Relaxed point defects in V12Al3C8 (P63/mcm)

Each is one defect in a periodic cell, named by the atoms that it adds and removes. Nearby atoms may have rearranged, and its site needn't be the most stable one. Unless it was free, the lattice is the bulk crystal's, which may come from another functional.

Se in place of one C atom (Al18C47SeV72), relaxed in PBEsol:
138
Lattice="-7.511 -4.3365 0 7.511 -4.3365 0 0 0 22.4679" pbc="T T T"
Se 0 -5.782 0
C -4.999 -2.896 0
C 0 -2.881 0
C 4.999 -2.896 0
C -2.504 -1.445 0.009
V -3.393 -5.872 1.232
V -5.737 -4.339 1.232
V 4.263 -4.341 1.246
V -3.379 -2.81 1.246
V 1.619 -2.799 1.232
V -0.884 -1.521 1.246
V -0.968 -7.264 1.399
V 1.767 -5.879 1.399
V -0.8 -4.203 1.399
C 0.836 -7.248 2.45
C -1.687 -5.773 2.45
C -4.169 -4.342 2.408
C 0.852 -4.325 2.45
C 3.331 -2.892 2.408
C 0.837 -1.439 2.408
C 3.387 -5.786 2.477
C 5.814 -4.377 2.477
C -1.69 -2.847 2.477
V -2.518 -4.336 3.483
V 2.511 -4.324 3.483
V 2.504 -1.445 3.517
V 0.007 -0.013 3.483
V 0 -5.782 3.552
V -5.004 -2.915 3.552
V 0.019 -2.876 3.552
V 4.985 -2.882 3.552
V -2.504 -1.445 3.567
Al -0.826 -7.247 5.649
Al -3.337 -5.759 5.649
Al 1.682 -5.765 5.649
Al -5.863 -4.347 5.649
Al -0.856 -4.334 5.649
Al 1.688 -2.904 5.649
Al 4.148 -4.329 5.659
Al -3.332 -2.916 5.659
Al -0.816 -1.427 5.659
V -2.504 -7.226 7.748
V 0 -5.782 7.745
V -5.008 -2.892 7.748
V 0.002 -2.891 7.748
V -2.504 -1.445 7.748
V -2.504 -4.337 7.822
V 2.504 -4.336 7.822
V 2.504 -1.445 7.75
V 0 0 7.822
C 0.833 -7.23 8.857
C -1.67 -5.779 8.857
C 3.336 -5.78 8.856
C -4.17 -4.336 8.858
C 0.838 -4.337 8.857
C 5.845 -4.336 8.856
C -1.67 -2.894 8.856
C 3.337 -2.894 8.858
C 0.833 -1.443 8.858
V -0.885 -7.14 10.015
V -3.388 -5.869 10.016
V 1.619 -5.869 10.015
V -5.742 -4.336 10.016
V -0.734 -4.337 10.015
V 4.273 -4.336 10.015
V -3.388 -2.804 10.015
V 1.619 -2.804 10.016
V -0.885 -1.532 10.015
C 0 -5.782 11.234
C -5.007 -2.891 11.234
C 0 -2.891 11.234
C 5.007 -2.891 11.234
C -2.504 -1.445 11.234
C 2.504 -1.445 11.234
V 0.885 -7.14 12.453
V -1.619 -5.869 12.453
V 3.388 -5.869 12.452
V -4.273 -4.336 12.453
V 0.734 -4.337 12.453
V 5.742 -4.336 12.452
V -1.619 -2.804 12.452
V 3.388 -2.804 12.453
V 0.885 -1.532 12.453
C -0.833 -7.23 13.611
C -3.336 -5.78 13.612
C 1.67 -5.779 13.611
C -5.845 -4.336 13.612
C -0.838 -4.337 13.611
C 4.17 -4.336 13.61
C -3.337 -2.894 13.61
C 1.67 -2.894 13.612
C -0.833 -1.443 13.61
V -2.504 -4.336 14.646
V 2.504 -4.337 14.646
V 0 0 14.646
V 2.504 -7.226 14.72
V 0 -5.782 14.723
V -0.002 -2.891 14.72
V 5.008 -2.892 14.72
V -2.504 -1.445 14.718
V 2.504 -1.445 14.72
Al 0.826 -7.247 16.819
Al -1.682 -5.765 16.819
Al 3.337 -5.759 16.818
Al -4.148 -4.329 16.809
Al 0.856 -4.334 16.819
Al 5.863 -4.347 16.818
Al -1.688 -2.904 16.818
Al 3.332 -2.916 16.809
Al 0.816 -1.427 16.809
V 0 -5.782 18.916
V -4.985 -2.882 18.916
V -0.019 -2.876 18.916
V 5.004 -2.915 18.916
V 2.504 -1.445 18.901
V -2.511 -4.324 18.985
V 2.518 -4.336 18.985
V -2.504 -1.445 18.951
V -0.007 -0.013 18.985
C -0.836 -7.248 20.018
C -3.387 -5.786 19.991
C 1.687 -5.773 20.018
C -5.814 -4.377 19.991
C -0.852 -4.325 20.018
C 1.69 -2.847 19.991
C 4.169 -4.342 20.06
C -3.331 -2.892 20.06
C -0.837 -1.439 20.06
V 0.968 -7.264 21.069
V -1.767 -5.879 21.069
V 0.8 -4.203 21.069
V 3.393 -5.872 21.236
V -4.263 -4.341 21.222
V 5.737 -4.339 21.236
V -1.619 -2.799 21.236
V 3.379 -2.81 21.222
V 0.884 -1.521 21.222
C 2.504 -1.445 22.459
